Relaxed structures: Im-3m Nb(110) on R-3m PtCoO2(0001)

5 cells of Nb(110) on 6 of PtCoO2(0001), with [1-13] along [1-210]; the film is strained by +4.7% and +2.6% in the plane and −5.2% along its normal. The learned potential PET-MAD placed the film on the substrate, for up to three pairs of terminations. DFT then relaxed up to 6 Å on each side of the interface, with the rest of the substrate held and the rest of the film rigid, and the same atoms of each slab alone.

The interface (Co12Nb25O24Pt12), relaxed in r2SCAN+rVV10:
73
Lattice="-5.6307 0 0 1.4077 -7.3145 0 0 0 34.56" pbc="T T F"
O -2.813 -6.502 6.814
O 0.002 -6.502 6.814
O -4.221 -4.064 6.814
O -1.405 -4.064 6.814
O -2.813 -1.626 6.814
O 0.002 -1.626 6.814
Co -4.221 -5.69 7.684
Co -1.406 -5.69 7.684
Co -2.814 -3.252 7.684
Co 0.002 -3.252 7.684
Co -4.221 -0.814 7.684
Co -1.406 -0.814 7.684
O -2.814 -4.878 8.681
O 0.002 -4.878 8.681
O -4.221 -2.44 8.681
O -1.406 -2.44 8.681
O -5.629 -0.002 8.681
O -2.814 -0.002 8.681
Pt -2.816 -4.878 10.652
Pt 0 -4.878 10.652
Pt -4.223 -2.439 10.652
Pt -1.408 -2.439 10.652
Pt -2.816 -0.001 10.652
Pt 0 -0.001 10.652
O -2.812 -4.871 12.648
O 0.001 -4.873 12.649
O -4.227 -2.436 12.656
O -1.408 -2.433 12.656
O -2.817 -0.008 12.651
O -0.003 -0.004 12.651
Co -2.817 -6.501 13.611
Co -0.002 -6.506 13.614
Co -4.222 -4.061 13.62
Co -1.403 -4.059 13.621
Co -2.818 -1.626 13.628
Co -0.003 -1.624 13.632
O -4.223 -5.692 14.557
O -1.409 -5.691 14.556
O -2.812 -3.253 14.589
O 0.011 -3.243 14.591
O -4.229 -0.805 14.588
O -1.418 -0.816 14.592
Pt -4.268 -5.824 16.721
Pt -1.365 -5.547 16.72
Pt -2.756 -3.311 16.779
Pt 0.173 -3.247 16.804
Pt -1.572 -0.816 16.81
Pt -4.28 -0.742 16.778
Nb -1.567 -6.561 18.991
Nb -4.047 -4.779 18.985
Nb -1.084 -3.596 18.988
Nb -3.513 -2.012 18.992
Nb -0.308 -0.417 18.991
Nb 0.011 -5.662 21.195
Nb -5.085 -2.728 21.23
Nb -1.937 -1.285 21.233
Nb -3.083 -7.111 21.255
Nb -2.53 -4.218 21.253
Nb -1.538 -6.393 23.415
Nb -4.072 -4.93 23.415
Nb -0.975 -3.467 23.415
Nb -3.509 -2.005 23.415
Nb -0.412 -0.542 23.415
Nb -3.089 -7.125 25.663
Nb 0.007 -5.662 25.663
Nb -2.526 -4.199 25.663
Nb -5.06 -2.736 25.663
Nb -1.963 -1.273 25.663
Nb -1.546 -6.398 27.78
Nb -4.08 -4.935 27.78
Nb -0.983 -3.472 27.78
Nb -3.517 -2.009 27.78
Nb -0.42 -0.546 27.78

The strained slab of Im-3m Nb(110) alone (Nb25), relaxed in r2SCAN+rVV10:
25
Lattice="-5.6307 0 0 1.4077 -7.3145 0 0 0 22.4" pbc="T T F"
Nb -1.543 -6.384 6.858
Nb -4.076 -4.92 6.857
Nb -0.98 -3.457 6.856
Nb -3.513 -1.997 6.856
Nb -0.415 -0.536 6.857
Nb -3.084 -7.114 8.979
Nb 0.013 -5.651 8.978
Nb -2.52 -4.188 8.979
Nb -5.054 -2.725 8.979
Nb -1.958 -1.262 8.979
Nb -1.529 -6.379 11.202
Nb -4.062 -4.917 11.202
Nb -0.966 -3.454 11.202
Nb -3.499 -1.991 11.202
Nb -0.403 -0.528 11.202
Nb -3.08 -7.111 13.451
Nb 0.017 -5.648 13.451
Nb -2.517 -4.185 13.451
Nb -5.05 -2.722 13.451
Nb -1.954 -1.259 13.451
Nb -1.536 -6.384 15.568
Nb -4.07 -4.921 15.568
Nb -0.973 -3.458 15.568
Nb -3.507 -1.995 15.568
Nb -0.41 -0.532 15.568
